Relaxed structures: GaN/In0.3125Al0.1875Ga0.5N on In0.25Ga0.75N(0001)

Each layer is strained to the substrate's lattice, and an alloy is one quasirandom cell.

Bulk In0.3125Al0.1875Ga0.5N, strained in its (0001) plane (3 Al, 8 Ga, 5 In and 16 N atoms), relaxed in r2SCAN+rVV10:
32
Lattice="6.544 0 0 -3.272 5.6673 0 0 0 10.6502" pbc="T T T"
N 1.756 0.852 0.651
N 3.312 3.778 0.664
N -0.025 3.903 0.71
N 4.813 0.887 0.794
Al -1.63 4.727 1.295
In 0.033 1.88 1.362
Ga 3.266 1.884 1.354
Ga 1.644 4.711 1.354
N -1.653 4.731 3.225
N 3.259 1.888 3.298
N 1.644 4.719 3.325
N -0.002 1.87 3.492
Ga -0.019 3.799 3.908
Ga 3.281 3.762 3.917
Ga 1.664 0.93 3.968
Ga 4.868 0.944 3.977
N -0.022 3.811 5.807
N 1.78 1.001 5.907
N 4.761 1.017 5.942
N 3.284 3.624 5.857
In 0.014 1.903 6.613
Al 3.253 1.909 6.593
In 1.649 4.698 6.636
In -1.657 4.719 6.687
N 3.17 2.012 8.541
N 0.102 1.958 8.778
N 1.678 4.586 8.781
N -1.68 4.697 8.84
Ga 1.674 0.963 9.348
In 4.86 0.96 9.333
Ga 0.012 3.798 9.414
Al 3.261 3.755 9.379

A superlattice of the two layers (4 Al, 38 Ga, 6 In and 48 N atoms), relaxed in r2SCAN:
96
Lattice="6.544 0 0 -3.272 5.6673 0 0 0 31.3078" pbc="T T T"
N 1.645 0.933 0.621
N 4.897 0.938 0.615
N -0.006 3.792 0.615
N 3.277 3.782 0.6
Ga -0.002 1.89 1.198
Ga 3.272 1.891 1.221
Ga -1.638 4.721 1.236
Ga 1.636 4.721 1.221
N 0 1.889 3.17
N 3.271 1.891 3.183
N -1.638 4.721 3.193
N 1.637 4.72 3.184
Ga 1.634 0.946 3.787
Ga 4.91 0.945 3.784
Ga 0.001 3.775 3.788
Ga 3.271 3.777 3.795
N 4.908 0.944 5.748
N 1.635 0.945 5.75
N 0 3.776 5.751
N 3.271 3.777 5.756
Ga -0.001 1.888 6.357
Ga 3.272 1.887 6.357
Ga -1.635 4.722 6.356
Ga 1.635 4.723 6.357
N -0.001 1.887 8.32
N 3.272 1.885 8.32
N -1.635 4.722 8.32
N 1.635 4.722 8.32
Ga 1.635 0.943 8.928
Ga 4.909 0.943 8.931
Ga 0 3.775 8.926
Ga 3.272 3.776 8.92
N 1.634 0.943 10.892
N 4.91 0.942 10.897
N 0 3.773 10.89
N 3.272 3.775 10.879
Ga 0.002 1.888 11.51
Ga 3.27 1.892 11.493
Ga -1.64 4.716 11.489
Ga 1.639 4.714 11.492
N -1.641 4.712 13.443
N 0.002 1.887 13.489
N 3.27 1.894 13.452
N 1.642 4.71 13.452
Ga 4.89 0.928 14.047
Ga 1.655 0.924 14.061
Ga -0.003 3.797 14.069
Ga 3.275 3.777 14.088
N 1.73 0.84 16.01
N 4.809 0.88 15.988
N -0.037 3.904 16.028
N 3.309 3.797 16.065
Ga 3.271 1.87 16.642
In 0 1.877 16.668
Al -1.628 4.728 16.656
Ga 1.627 4.728 16.664
N 3.272 1.88 18.605
N -1.645 4.729 18.577
N 1.64 4.73 18.647
N -0.005 1.87 18.811
Ga -0.013 3.797 19.242
Ga 3.279 3.758 19.23
Ga 1.669 0.935 19.285
Ga 4.871 0.947 19.314
N -0.016 3.808 21.148
N 1.783 1.005 21.236
N 3.283 3.622 21.183
N 4.763 1.018 21.285
Al 3.254 1.91 21.929
In 0.018 1.901 21.952
In -1.657 4.72 22.013
In 1.655 4.697 21.975
N 3.172 2.014 23.888
N 0.103 1.958 24.128
N 1.683 4.59 24.129
N -1.68 4.701 24.179
Ga 1.677 0.964 24.695
In 4.86 0.963 24.684
Al 3.264 3.758 24.727
Ga 0.012 3.803 24.75
N 1.76 0.856 26.662
N 3.315 3.781 26.672
N -0.026 3.912 26.7
N 4.813 0.894 26.807
Al -1.624 4.728 27.302
In 0.037 1.895 27.353
Ga 3.267 1.89 27.376
Ga 1.64 4.711 27.351
N -1.641 4.725 29.243
N 3.26 1.894 29.342
N 1.638 4.711 29.328
N 0.004 1.89 29.485
Ga 3.279 3.785 29.938
Ga 1.645 0.926 29.973
Ga 4.895 0.935 29.963
Ga -0.011 3.798 29.961

A superlattice of the two layers (4 Al, 36 Ga, 8 In and 48 N atoms), relaxed in r2SCAN:
96
Lattice="6.544 0 0 -3.272 5.6673 0 0 0 31.3078" pbc="T T T"
N 3.269 1.896 0.528
N -0.002 1.895 0.734
N -1.638 4.724 0.766
N 1.633 4.724 0.754
Ga 1.653 0.964 1.284
Ga 4.887 0.962 1.281
Ga -0.001 3.777 1.331
Ga 3.268 3.756 1.294
N 1.645 0.955 3.243
N 4.895 0.954 3.241
N 3.269 3.767 3.249
N -0.001 3.779 3.275
Ga -0.002 1.888 3.845
Ga -1.64 4.727 3.842
Ga 1.636 4.727 3.844
Ga 3.271 1.89 3.867
N -0.001 1.887 5.801
N 3.271 1.89 5.814
N -1.64 4.726 5.799
N 1.637 4.726 5.8
Ga 1.633 0.945 6.405
Ga 4.908 0.945 6.405
Ga -0.001 3.78 6.394
Ga 3.271 3.782 6.403
N -0.001 3.779 8.349
N 1.634 0.945 8.358
N 4.908 0.945 8.358
N 3.271 3.78 8.357
Ga -0.001 1.892 8.953
Ga 3.271 1.89 8.953
Ga -1.635 4.722 8.953
Ga 1.634 4.722 8.953
N -0.001 1.892 10.905
N 3.271 1.889 10.907
N -1.635 4.722 10.907
N 1.633 4.722 10.905
Ga 1.633 0.945 11.5
Ga 4.909 0.944 11.5
Ga 0 3.778 11.511
Ga 3.27 3.78 11.502
N 4.91 0.943 13.45
N 1.632 0.945 13.451
N 0 3.776 13.469
N 3.269 3.78 13.452
Ga 3.272 1.886 14.035
Ga -0.003 1.881 14.062
Ga -1.643 4.727 14.053
Ga 1.64 4.729 14.06
N -0.004 1.874 16.02
N 3.272 1.885 15.974
N -1.648 4.73 16.004
N 1.644 4.733 16.018
Ga 1.655 0.951 16.609
Ga 4.884 0.958 16.63
Ga -0.006 3.78 16.565
Ga 3.274 3.756 16.597
N 3.28 3.62 18.529
N -0.011 3.783 18.464
N 1.774 1.011 18.554
N 4.771 1.024 18.596
Al 3.253 1.906 19.243
In 0.019 1.893 19.296
In -1.649 4.718 19.311
In 1.647 4.7 19.281
N 3.17 2.004 21.189
N 0.103 1.952 21.45
N 1.678 4.582 21.426
N -1.677 4.693 21.471
Ga 1.679 0.953 21.991
In 4.857 0.953 21.977
Al 3.264 3.752 22.013
Ga 0.011 3.799 22.055
N 1.76 0.845 23.943
N 3.316 3.777 23.947
N -0.025 3.905 24
N 4.814 0.885 24.087
In 0.037 1.88 24.634
Ga 3.267 1.886 24.634
Al -1.629 4.724 24.585
Ga 1.648 4.707 24.633
N -1.655 4.729 26.517
N 3.257 1.892 26.575
N 1.648 4.713 26.602
N 0.001 1.869 26.763
Ga 1.665 0.935 27.241
Ga 4.869 0.943 27.229
Ga -0.014 3.794 27.184
Ga 3.278 3.758 27.204
N -0.013 3.804 29.084
N 1.778 1.014 29.183
N 4.757 1.017 29.177
N 3.274 3.62 29.157
In -0.006 1.891 29.875
Al 3.269 1.89 29.866
In -1.653 4.725 29.931
In 1.642 4.722 29.91
